Relaxed crystal structures

ReFeB (Pnma), relaxed in r2SCAN:
{"group": "Pnma", "cell": {"a": 5.756, "b": 2.971, "c": 7.24}, "sites": [["Re", "4c", 0.0065, 0.25, 0.6726], ["Fe", "4c", 0.1501, 0.25, 0.0536], ["B", "4c", 0.7821, 0.25, 0.1503]]}

WFe2B3 (Cmcm), relaxed in r2SCAN:
{"group": "Cmcm", "cell": {"a": 3.017, "b": 23.809, "c": 2.992}, "sites": [["W", "4c", 0, 0.0529, 0.25], ["Fe", "4c", 0, 0.3746, 0.25], ["Fe", "4c", 0, 0.7168, 0.25], ["B", "4c", 0, 0.1504, 0.25], ["B", "4c", 0, 0.4784, 0.25], ["B", "4c", 0, 0.8078, 0.25]]}

WFe2B3 (Cmcm), relaxed in r2SCAN:
{"group": "Cmcm", "cell": {"a": 9.104, "b": 7.988, "c": 2.989}, "sites": [["W", "4c", 0, 0.152, 0.25], ["Fe", "8g", 0.3302, 0.1388, 0.25], ["B", "4c", 0, 0.4375, 0.25], ["B", "8g", 0.3282, 0.4367, 0.25]]}

WFe2B2 (P42/mnm), relaxed in r2SCAN:
{"group": "P4_2/mnm", "cell": {"a": 5.616, "c": 6.191}, "sites": [["W", "4f", 0.3218, 0.3218, 0], ["Fe", "4g", 0.175, 0.825, 0], ["Fe", "4d", 0, 0.5, 0.25], ["B", "8j", 0.1147, 0.1147, 0.2461]]}

WFe2B2 (P4/mbm), relaxed in r2SCAN:
{"group": "P4/mbm", "cell": {"a": 5.686, "c": 6.042}, "sites": [["W", "4g", 0.1793, 0.6793, 0], ["Fe", "4h", 0.1756, 0.6756, 0.5], ["Fe", "4e", 0, 0, 0.2659], ["B", "8k", 0.3871, 0.8871, 0.2627]]}

W4Fe5B6 (P4/mbm), relaxed in r2SCAN:
{"group": "P4/mbm", "cell": {"a": 5.728, "c": 9.165}, "sites": [["W", "8k", 0.179, 0.679, 0.3278], ["Fe", "4g", 0.1756, 0.6756, 0], ["Fe", "4e", 0, 0, 0.1547], ["Fe", "2b", 0, 0, 0.5], ["B", "8k", 0.3876, 0.8876, 0.1551], ["B", "4h", 0.3879, 0.8879, 0.5]]}

MoFe2B2 (P4/mbm), relaxed in r2SCAN:
{"group": "P4/mbm", "cell": {"a": 5.695, "c": 6.011}, "sites": [["Mo", "4g", 0.1784, 0.6784, 0], ["Fe", "4h", 0.1753, 0.6753, 0.5], ["Fe", "4e", 0, 0, 0.2651], ["B", "8k", 0.3873, 0.8873, 0.2634]]}

WFe2B2 (P4/mbm), relaxed in r2SCAN:
{"group": "P4/mbm", "cell": {"a": 5.675, "c": 12.072}, "sites": [["W", "8k", 0.179, 0.679, 0.3679], ["Fe", "8k", 0.1749, 0.6749, 0.1182], ["Fe", "2a", 0, 0, 0], ["Fe", "4e", 0, 0, 0.2354], ["Fe", "2b", 0, 0, 0.5], ["B", "4g", 0.3852, 0.8852, 0], ["B", "8k", 0.3867, 0.8867, 0.2357], ["B", "4h", 0.3875, 0.8875, 0.5]]}

WFe2B2 (Cmmm), relaxed in r2SCAN:
{"group": "Cmmm", "cell": {"a": 2.889, "b": 11.607, "c": 2.865}, "sites": [["W", "2a", 0, 0, 0], ["Fe", "4j", 0, 0.3461, 0.5], ["B", "4i", 0, 0.2045, 0]]}
